Relaxed structures from a DFT study of SiBr4 adsorbed on bare CoSi2(111), ending in a Si-Co-Si trilayer

They can include metastable forms and reference structures, such as a clean host or a free molecule. Learned potentials proposed many of the starting structures, and made any amorphous part.

A slab (Br4Co27Si55), relaxed in r2SCAN+rVV10 with the first 27 atoms held:
86
Lattice="11.2586 0 0 -5.6293 9.7502 0 0 0 29" pbc="T T F"
Si 0 0 5
Si 3.753 0 5
Si 7.506 0 5
Si -1.876 3.25 5
Si 1.876 3.25 5
Si 5.629 3.25 5
Si -3.753 6.5 5
Si 0 6.5 5
Si 3.753 6.5 5
Co 0 2.167 5.766
Co 3.753 2.167 5.766
Co 7.506 2.167 5.766
Co -1.876 5.417 5.766
Co 1.876 5.417 5.766
Co 5.629 5.417 5.766
Co -3.753 8.667 5.766
Co 0 8.667 5.766
Co 3.753 8.667 5.766
Si 1.876 1.083 6.532
Si 5.629 1.083 6.532
Si 9.382 1.083 6.532
Si 0 4.333 6.532
Si 3.753 4.333 6.532
Si 7.506 4.333 6.532
Si -1.876 7.583 6.532
Si 1.876 7.583 6.532
Si 5.629 7.583 6.532
Si 0 2.164 8.042
Si 3.758 2.163 8.048
Si 7.516 2.165 8.042
Si -1.871 5.414 8.038
Si 1.878 5.417 8.042
Si 5.639 5.418 8.042
Si -3.749 8.658 8.042
Si 0.007 8.658 8.042
Si 3.758 8.663 8.04
Co 1.877 1.077 8.841
Co 5.639 1.077 8.841
Co 9.387 1.079 8.846
Co 0.001 4.333 8.842
Co 3.758 4.336 8.841
Co 7.515 4.333 8.842
Co -1.871 7.575 8.842
Co 1.882 7.581 8.846
Co 5.634 7.581 8.846
Si -1.871 3.245 9.64
Si 1.879 3.248 9.615
Si 5.636 3.248 9.616
Si -3.749 6.498 9.64
Si 0.006 6.498 9.64
Si 3.758 6.501 9.642
Si -1.872 9.745 9.616
Si 1.884 9.745 9.642
Si 5.631 9.745 9.642
Si 1.881 1.073 11.139
Si 5.646 1.073 11.139
Si 9.393 1.075 11.141
Si 0.006 4.329 11.137
Si 3.764 4.334 11.139
Si 7.521 4.33 11.137
Si -1.866 7.572 11.137
Si 1.888 7.578 11.141
Si 5.638 7.578 11.141
Co -1.867 3.245 11.938
Co 1.883 3.246 11.902
Co 5.641 3.246 11.903
Co -3.743 6.494 11.938
Co 0.009 6.494 11.938
Co 3.762 6.495 11.941
Co -5.621 9.744 11.941
Co -1.867 9.741 11.904
Co 1.886 9.744 11.942
Si 3.759 2.163 12.547
Si 0.008 2.164 12.586
Si 7.51 2.164 12.586
Si -1.87 5.413 12.599
Si 1.882 5.411 12.585
Si 5.636 5.411 12.586
Si -3.745 8.664 12.587
Si 0.004 8.664 12.587
Si 3.759 8.663 12.602
Br 1.964 1.14 15.921
Br 5.549 1.136 15.922
Br 3.761 4.243 15.923
Si 3.758 2.173 16.66
Br 3.757 2.172 18.852

A slab (Br4Co27Si55), relaxed in r2SCAN+rVV10 with the first 27 atoms held:
86
Lattice="11.2586 0 0 -5.6293 9.7502 0 0 0 29" pbc="T T F"
Si 0 0 5
Si 3.753 0 5
Si 7.506 0 5
Si -1.876 3.25 5
Si 1.876 3.25 5
Si 5.629 3.25 5
Si -3.753 6.5 5
Si 0 6.5 5
Si 3.753 6.5 5
Co 0 2.167 5.766
Co 3.753 2.167 5.766
Co 7.506 2.167 5.766
Co -1.876 5.417 5.766
Co 1.876 5.417 5.766
Co 5.629 5.417 5.766
Co -3.753 8.667 5.766
Co 0 8.667 5.766
Co 3.753 8.667 5.766
Si 1.876 1.083 6.532
Si 5.629 1.083 6.532
Si 9.382 1.083 6.532
Si 0 4.333 6.532
Si 3.753 4.333 6.532
Si 7.506 4.333 6.532
Si -1.876 7.583 6.532
Si 1.876 7.583 6.532
Si 5.629 7.583 6.532
Si -0.015 2.184 8.048
Si 3.765 2.161 8.034
Si 7.51 2.164 8.031
Si -1.874 5.413 8.024
Si 1.867 5.422 8.041
Si 5.64 5.408 8.034
Si -3.743 8.661 8.039
Si 0.004 8.666 8.024
Si 3.73 8.671 8.048
Co 1.877 1.088 8.816
Co 5.648 1.069 8.845
Co 3.754 4.332 8.823
Co 7.528 4.324 8.845
Co -1.853 7.57 8.843
Co 5.625 7.58 8.816
Co 9.372 1.089 8.877
Co -0.014 4.354 8.893
Co 1.851 7.585 8.893
Si 5.634 3.247 9.608
Si 1.879 3.251 9.625
Si -3.752 6.5 9.598
Si 3.753 6.497 9.625
Si -5.622 9.746 9.62
Si -1.875 9.749 9.598
Si -1.873 3.247 9.692
Si -0.006 6.503 9.697
Si 1.881 9.748 9.691
Si 1.898 1.079 11.096
Si 5.615 1.085 11.115
Si 3.768 4.324 11.101
Si 7.497 4.345 11.115
Si -1.903 7.598 11.107
Si 5.644 7.567 11.096
Si 9.397 1.074 11.164
Si -0.012 4.361 11.183
Si 1.847 7.58 11.183
Co 3.754 0.002 11.895
Co 1.874 3.262 11.921
Co 5.623 3.254 11.912
Co 3.742 6.496 11.921
Co 7.504 6.498 11.895
Co -5.611 9.74 11.924
Co -1.863 3.229 12.049
Co 1.901 9.749 12.049
Co -0.023 6.513 12.208
Si 7.442 2.203 12.447
Si 0.096 2.105 12.546
Si 3.854 8.614 12.546
Si 3.74 2.17 12.587
Si 1.944 5.378 12.571
Si 5.62 5.426 12.587
Si -1.963 5.452 12.585
Si -3.747 8.663 12.575
Si -0.074 8.725 12.585
Si -0.182 6.607 14.324
Br -1.948 3.848 14.461
Br 1.324 9.513 14.461
Br -1.725 7.497 15.657
Br 1.27 5.771 15.796

A slab (Br4Co27Si55), relaxed in r2SCAN+rVV10 with the first 27 atoms held:
86
Lattice="11.2586 0 0 -5.6293 9.7502 0 0 0 29" pbc="T T F"
Si 0 0 5
Si 3.753 0 5
Si 7.506 0 5
Si -1.876 3.25 5
Si 1.876 3.25 5
Si 5.629 3.25 5
Si -3.753 6.5 5
Si 0 6.5 5
Si 3.753 6.5 5
Co 0 2.167 5.766
Co 3.753 2.167 5.766
Co 7.506 2.167 5.766
Co -1.876 5.417 5.766
Co 1.876 5.417 5.766
Co 5.629 5.417 5.766
Co -3.753 8.667 5.766
Co 0 8.667 5.766
Co 3.753 8.667 5.766
Si 1.876 1.083 6.532
Si 5.629 1.083 6.532
Si 9.382 1.083 6.532
Si 0 4.333 6.532
Si 3.753 4.333 6.532
Si 7.506 4.333 6.532
Si -1.876 7.583 6.532
Si 1.876 7.583 6.532
Si 5.629 7.583 6.532
Si 0.015 2.152 8.039
Si 3.754 2.17 8.031
Si 7.493 2.155 8.036
Si 1.897 5.409 8.047
Si 5.621 5.415 8.035
Si -3.753 8.691 8.036
Si -0.006 8.696 8.04
Si 3.756 8.666 8.023
Si -1.878 5.415 8.055
Co 9.383 1.068 8.818
Co 0.023 4.318 8.845
Co -1.879 7.606 8.832
Co 1.877 7.591 8.809
Co 5.631 7.587 8.816
Co 1.896 1.095 8.885
Co 5.614 1.1 8.887
Co 3.765 4.32 8.897
Co 7.49 4.323 8.855
Si 0.005 0.004 9.62
Si 7.503 0.008 9.617
Si 9.385 3.236 9.565
Si -3.755 6.508 9.577
Si 0.004 6.503 9.558
Si 3.753 6.509 9.585
Si 3.757 0.002 9.684
Si 1.894 3.246 9.691
Si 5.629 3.248 9.69
Si 9.386 1.048 11.084
Si 0.033 4.321 11.129
Si 7.471 4.316 11.146
Si -1.878 7.6 11.111
Si 1.89 7.628 11.073
Si 5.608 7.604 11.08
Si 1.89 1.089 11.172
Si 5.628 1.093 11.174
Si 3.79 4.362 11.195
Co -1.874 3.247 11.838
Co -0.002 6.503 11.838
Co 7.502 0.015 11.931
Co 3.739 6.534 11.872
Co 7.5 6.495 11.851
Co -5.624 9.744 11.933
Co 1.894 3.238 12.049
Co -1.873 9.699 12.04
Co 5.646 3.236 12.158
Si -1.87 5.419 12.444
Si -0.083 2.126 12.508
Si 1.863 5.525 12.524
Si -3.824 8.6 12.504
Si 0.079 8.602 12.523
Si 7.576 2.129 12.568
Si 3.774 2.158 12.567
Si 5.604 5.569 12.634
Si 3.741 8.68 12.582
Si 6.061 3.886 14.246
Br 3.666 0.708 14.427
Br 1.677 4.119 14.401
Br 8.037 4.245 15.299
Br 4.789 3.682 16.056

A slab (Br4Co27Si55), relaxed in r2SCAN+rVV10 with the first 27 atoms held:
86
Lattice="11.2586 0 0 -5.6293 9.7502 0 0 0 29" pbc="T T F"
Si 0 0 5
Si 3.753 0 5
Si 7.506 0 5
Si -1.876 3.25 5
Si 1.876 3.25 5
Si 5.629 3.25 5
Si -3.753 6.5 5
Si 0 6.5 5
Si 3.753 6.5 5
Co 0 2.167 5.766
Co 3.753 2.167 5.766
Co 7.506 2.167 5.766
Co -1.876 5.417 5.766
Co 1.876 5.417 5.766
Co 5.629 5.417 5.766
Co -3.753 8.667 5.766
Co 0 8.667 5.766
Co 3.753 8.667 5.766
Si 1.876 1.083 6.532
Si 5.629 1.083 6.532
Si 9.382 1.083 6.532
Si 0 4.333 6.532
Si 3.753 4.333 6.532
Si 7.506 4.333 6.532
Si -1.876 7.583 6.532
Si 1.876 7.583 6.532
Si 5.629 7.583 6.532
Si 0.016 2.151 8.03
Si 3.752 2.155 8.027
Si 7.497 2.176 8.045
Si -1.897 5.416 8.045
Si 1.88 5.399 8.043
Si 5.632 5.407 8.031
Si -3.751 8.663 8.03
Si 3.777 8.667 8.039
Si -0.016 8.679 8.051
Co 1.894 1.069 8.848
Co 9.391 1.088 8.822
Co -0.009 4.315 8.816
Co 3.765 4.314 8.845
Co 1.88 7.586 8.81
Co 5.614 1.095 8.887
Co 7.491 4.34 8.889
Co -1.89 7.589 8.872
Co 5.65 7.563 8.854
Si 7.51 0.003 9.589
Si 1.876 3.242 9.593
Si 9.377 3.244 9.634
Si 0.004 6.489 9.568
Si 3.759 6.49 9.591
Si 5.631 9.745 9.614
Si 5.629 3.252 9.672
Si -3.744 6.498 9.693
Si -1.876 9.749 9.684
Si 1.867 1.077 11.119
Si 9.388 1.077 11.101
Si 0.005 4.306 11.09
Si 3.742 4.302 11.123
Si 1.935 7.562 11.084
Si 5.631 7.578 11.128
Si 5.615 1.106 11.182
Si 7.497 4.345 11.174
Si -1.856 7.576 11.154
Co 0.036 6.491 11.848
Co 11.243 0.002 11.919
Co 1.861 3.232 11.891
Co 9.371 3.246 11.94
Co 3.773 6.479 11.89
Co 1.874 9.738 11.874
Co -1.889 9.744 12.047
Co 5.648 3.287 12.119
Co -3.706 6.514 12.062
Si -1.759 5.378 12.528
Si 1.88 5.417 12.513
Si 0.098 8.597 12.533
Si -3.825 8.719 12.47
Si 7.559 2.115 12.562
Si -0.025 2.167 12.582
Si 3.666 2.181 12.596
Si 5.585 5.455 12.601
Si 3.739 8.661 12.562
Si 5.143 3.238 14.243
Br -1.225 9.199 14.406
Br 6.943 6.237 14.452
Br 3.824 4.44 15.591
Br 6.504 2.267 15.729

A slab (Br4Co27Si55), relaxed in rev-vdW-DF2 with the first 27 atoms held:
86
Lattice="11.3464 0 0 -5.6732 9.8263 0 0 0 29.2262" pbc="T T F"
Si 0 0 5.039
Si 3.782 0 5.039
Si 7.564 0 5.039
Si -1.891 3.275 5.039
Si 1.891 3.275 5.039
Si 5.673 3.275 5.039
Si -3.782 6.551 5.039
Si 0 6.551 5.039
Si 3.782 6.551 5.039
Co 0 2.184 5.811
Co 3.782 2.184 5.811
Co 7.565 2.184 5.811
Co -1.891 5.459 5.811
Co 1.891 5.459 5.811
Co 5.673 5.459 5.811
Co -3.782 8.735 5.811
Co 0 8.735 5.811
Co 3.782 8.735 5.811
Si 1.891 1.091 6.583
Si 5.673 1.091 6.583
Si 9.455 1.091 6.583
Si 0 4.367 6.583
Si 3.782 4.367 6.583
Si 7.564 4.367 6.583
Si -1.891 7.642 6.583
Si 1.891 7.642 6.583
Si 5.673 7.642 6.583
Si 0.001 2.183 8.102
Si 3.787 2.183 8.105
Si 7.572 2.183 8.102
Si -1.887 5.452 8.102
Si 1.895 5.456 8.102
Si 5.678 5.456 8.102
Si -3.78 8.73 8.105
Si 0.007 8.73 8.106
Si 3.787 8.732 8.102
Co 1.892 1.091 8.913
Co 5.681 1.091 8.913
Co 9.46 1.089 8.917
Co 0.004 4.364 8.917
Co 3.787 4.367 8.917
Co 7.569 4.364 8.917
Co -1.887 7.635 8.913
Co 1.897 7.638 8.917
Co 5.676 7.638 8.917
Si -1.887 3.272 9.73
Si 1.896 3.274 9.725
Si 5.678 3.274 9.725
Si -3.779 6.547 9.725
Si 0.006 6.547 9.725
Si 3.787 6.548 9.731
Si -5.67 9.822 9.724
Si -1.887 9.823 9.704
Si 1.897 9.822 9.725
Si 1.897 1.088 11.23
Si 5.687 1.088 11.231
Si 9.465 1.087 11.232
Si 0.009 4.361 11.232
Si 3.792 4.364 11.232
Si 7.574 4.361 11.233
Si -1.882 7.632 11.231
Si 1.903 7.635 11.232
Si 5.68 7.635 11.232
Co -1.883 3.27 12.043
Co 1.899 3.271 12.036
Co 5.681 3.272 12.037
Co -3.775 6.545 12.037
Co 0.009 6.545 12.036
Co 3.79 6.546 12.045
Co -5.666 9.821 12.036
Co -1.883 9.821 12.007
Co 1.9 9.821 12.037
Si 0.005 2.18 12.73
Si 3.787 2.178 12.714
Si 7.569 2.18 12.73
Si -1.886 5.456 12.73
Si 1.896 5.456 12.733
Si 5.678 5.456 12.734
Si -3.775 8.732 12.714
Si 0.003 8.732 12.714
Si 3.787 8.731 12.733
Br 1.987 1.032 16.024
Br 5.601 1.036 16.026
Br -1.876 7.731 16.025
Si -1.879 9.818 16.77
Br -1.881 9.818 18.979

A slab (Br4Co27Si55), relaxed in vdW-DF2 with the first 27 atoms held:
86
Lattice="11.6053 0 0 -5.8027 10.0505 0 0 0 29.8932" pbc="T T F"
Si 0 0 5.154
Si 3.869 0 5.154
Si 7.737 0 5.154
Si -1.934 3.35 5.154
Si 1.934 3.35 5.154
Si 5.802 3.35 5.154
Si -3.869 6.7 5.154
Si 0 6.7 5.154
Si 3.869 6.7 5.154
Co 0 2.234 5.944
Co 3.869 2.234 5.944
Co 7.737 2.234 5.944
Co -1.934 5.584 5.944
Co 1.934 5.584 5.944
Co 5.802 5.584 5.944
Co -3.869 8.934 5.944
Co 0 8.934 5.944
Co 3.869 8.934 5.944
Si 1.934 1.116 6.733
Si 5.802 1.116 6.733
Si 9.671 1.116 6.733
Si 0 4.466 6.733
Si 3.869 4.466 6.733
Si 7.737 4.466 6.733
Si -1.934 7.817 6.733
Si 1.934 7.817 6.733
Si 5.802 7.817 6.733
Si 0.002 2.232 8.279
Si 3.874 2.232 8.283
Si 7.747 2.232 8.28
Si -1.928 5.575 8.28
Si 1.939 5.579 8.28
Si 5.809 5.579 8.28
Si -3.865 8.929 8.283
Si 0.008 8.929 8.284
Si 3.874 8.931 8.28
Co 1.936 1.115 9.12
Co 5.812 1.116 9.121
Co 9.677 1.114 9.125
Co 0.005 4.463 9.125
Co 3.874 4.465 9.125
Co 7.744 4.463 9.125
Co -1.929 7.809 9.121
Co 1.942 7.812 9.125
Co 5.806 7.812 9.125
Si -1.929 10.047 9.944
Si -1.929 3.346 9.973
Si 1.94 3.348 9.967
Si 5.808 3.348 9.967
Si -3.864 6.696 9.967
Si 0.007 6.696 9.967
Si 3.874 6.697 9.975
Si -5.798 10.046 9.967
Si 1.941 10.046 9.967
Si 1.943 1.111 11.497
Si 5.82 1.112 11.498
Si 9.684 1.111 11.499
Si 0.011 4.458 11.499
Si 3.881 4.462 11.499
Si 7.751 4.458 11.499
Si -1.922 7.804 11.498
Si 1.949 7.808 11.499
Si 5.813 7.808 11.499
Co -1.923 3.343 12.329
Co 1.944 3.345 12.321
Co 5.815 3.345 12.321
Co -3.858 6.691 12.321
Co 0.012 6.691 12.321
Co 3.879 6.694 12.331
Co -5.793 10.044 12.321
Co -1.923 10.043 12.29
Co 1.947 10.044 12.321
Si 3.875 2.229 13.037
Si -3.861 8.93 13.037
Si 0.006 8.93 13.036
Si 0.007 2.229 13.058
Si 7.742 2.229 13.058
Si -1.928 5.581 13.058
Si 1.941 5.58 13.059
Si 5.808 5.58 13.059
Si 3.875 8.929 13.059
Br 2.033 1.057 16.56
Br 5.713 1.054 16.56
Br -1.923 7.926 16.56
Si -1.931 10.048 17.318
Br -1.929 10.05 19.564

A slab (Br4Co27Si55), relaxed in rev-vdW-DF2 with the first 27 atoms held:
86
Lattice="11.3464 0 0 -5.6732 9.8263 0 0 0 29.2262" pbc="T T F"
Si 0 0 5.039
Si 3.782 0 5.039
Si 7.564 0 5.039
Si -1.891 3.275 5.039
Si 1.891 3.275 5.039
Si 5.673 3.275 5.039
Si -3.782 6.551 5.039
Si 0 6.551 5.039
Si 3.782 6.551 5.039
Co 0 2.184 5.811
Co 3.782 2.184 5.811
Co 7.565 2.184 5.811
Co -1.891 5.459 5.811
Co 1.891 5.459 5.811
Co 5.673 5.459 5.811
Co -3.782 8.735 5.811
Co 0 8.735 5.811
Co 3.782 8.735 5.811
Si 1.891 1.091 6.583
Si 5.673 1.091 6.583
Si 9.455 1.091 6.583
Si 0 4.367 6.583
Si 3.782 4.367 6.583
Si 7.564 4.367 6.583
Si -1.891 7.642 6.583
Si 1.891 7.642 6.583
Si 5.673 7.642 6.583
Si 0.015 2.17 8.101
Si 3.783 2.187 8.095
Si 7.553 2.17 8.097
Si -1.89 5.453 8.117
Si 1.91 5.451 8.11
Si 5.667 5.455 8.099
Si 3.782 8.733 8.084
Si -3.78 8.758 8.098
Si -0.007 8.764 8.1
Co 9.457 1.076 8.889
Co 0.025 4.351 8.918
Co 7.551 4.353 8.928
Co 1.888 7.65 8.88
Co 5.674 7.646 8.885
Co -1.89 7.662 8.9
Co 1.911 1.102 8.96
Co 5.66 1.107 8.96
Co 3.795 4.354 8.973
Si 0.006 0.004 9.705
Si 7.563 0.007 9.702
Si 9.461 3.261 9.661
Si -3.783 6.557 9.655
Si 0.004 6.551 9.656
Si 3.78 6.561 9.668
Si 1.909 3.27 9.779
Si 5.676 3.27 9.774
Si -1.886 9.824 9.768
Si 9.463 1.052 11.174
Si 0.037 4.347 11.223
Si 7.529 4.341 11.241
Si -1.891 7.649 11.199
Si 1.899 7.685 11.159
Si 5.649 7.663 11.166
Si 1.904 1.091 11.267
Si 5.675 1.097 11.269
Si 3.826 4.395 11.291
Co 7.555 6.54 11.944
Co 7.56 0.011 12.036
Co -1.885 3.268 11.951
Co -0.006 6.545 11.957
Co 3.764 6.583 11.975
Co -5.667 9.816 12.04
Co 1.916 3.258 12.148
Co -1.884 9.764 12.132
Co 5.692 3.254 12.266
Si -1.892 5.455 12.587
Si -3.851 8.658 12.634
Si -0.084 2.139 12.652
Si 7.646 2.138 12.709
Si 3.804 2.167 12.676
Si 1.875 5.568 12.655
Si 0.081 8.66 12.663
Si 3.77 8.745 12.713
Si 5.644 5.623 12.759
Si 6.114 3.914 14.363
Br 1.694 4.112 14.536
Br 3.705 0.684 14.552
Br 8.105 4.356 15.41
Br 4.851 3.679 16.197

A slab (Br4Co27Si55), relaxed in vdW-DF2 with the first 27 atoms held:
86
Lattice="11.6053 0 0 -5.8027 10.0505 0 0 0 29.8932" pbc="T T F"
Si 0 0 5.154
Si 3.869 0 5.154
Si 7.737 0 5.154
Si -1.934 3.35 5.154
Si 1.934 3.35 5.154
Si 5.802 3.35 5.154
Si -3.869 6.7 5.154
Si 0 6.7 5.154
Si 3.869 6.7 5.154
Co 0 2.234 5.944
Co 3.869 2.234 5.944
Co 7.737 2.234 5.944
Co -1.934 5.584 5.944
Co 1.934 5.584 5.944
Co 5.802 5.584 5.944
Co -3.869 8.934 5.944
Co 0 8.934 5.944
Co 3.869 8.934 5.944
Si 1.934 1.116 6.733
Si 5.802 1.116 6.733
Si 9.671 1.116 6.733
Si 0 4.466 6.733
Si 3.869 4.466 6.733
Si 7.737 4.466 6.733
Si -1.934 7.817 6.733
Si 1.934 7.817 6.733
Si 5.802 7.817 6.733
Si 0.015 2.217 8.28
Si 3.871 2.237 8.278
Si 7.73 2.217 8.276
Si -1.937 5.571 8.301
Si 1.959 5.577 8.298
Si 5.802 5.583 8.28
Si 3.871 8.933 8.26
Si -3.865 8.955 8.277
Si -0.006 8.968 8.283
Co 9.676 1.098 9.095
Co 0.026 4.446 9.119
Co 7.721 4.446 9.143
Co -1.933 7.833 9.097
Co 1.934 7.829 9.082
Co 5.804 7.822 9.086
Co 1.953 1.124 9.168
Co 5.791 1.135 9.18
Co 3.891 4.455 9.199
Si 0.003 0.002 9.932
Si 7.74 0.009 9.933
Si 9.68 3.333 9.895
Si -3.87 6.706 9.871
Si 0.007 6.699 9.856
Si 3.867 6.716 9.888
Si 1.952 3.341 9.997
Si 5.807 3.342 10.033
Si -1.928 10.043 9.993
Si 9.688 1.076 11.438
Si 5.782 7.845 11.42
Si 1.946 7.875 11.421
Si 1.95 1.109 11.532
Si 0.042 4.438 11.484
Si 7.689 4.422 11.524
Si -1.942 7.82 11.453
Si 5.801 1.133 11.553
Si 3.939 4.49 11.584
Co -1.923 3.343 12.236
Co -0.003 6.699 12.197
Co 3.854 6.737 12.242
Co 7.72 6.678 12.204
Co 7.735 0.019 12.317
Co -5.793 10.036 12.317
Co 1.974 3.33 12.392
Co -1.928 9.983 12.386
Co 5.826 3.318 12.635
Si -1.929 5.587 12.87
Si 1.91 5.685 12.923
Si -3.944 8.838 12.933
Si -0.089 2.182 12.967
Si 3.884 2.2 13.002
Si 7.83 2.187 13.023
Si 0.09 8.85 12.962
Si 3.853 8.947 13.022
Si 5.773 5.767 13.085
Si 6.191 4.073 14.772
Br 3.741 0.748 14.976
Br 1.656 4.429 14.967
Br 8.22 4.462 15.86
Br 4.859 3.916 16.616
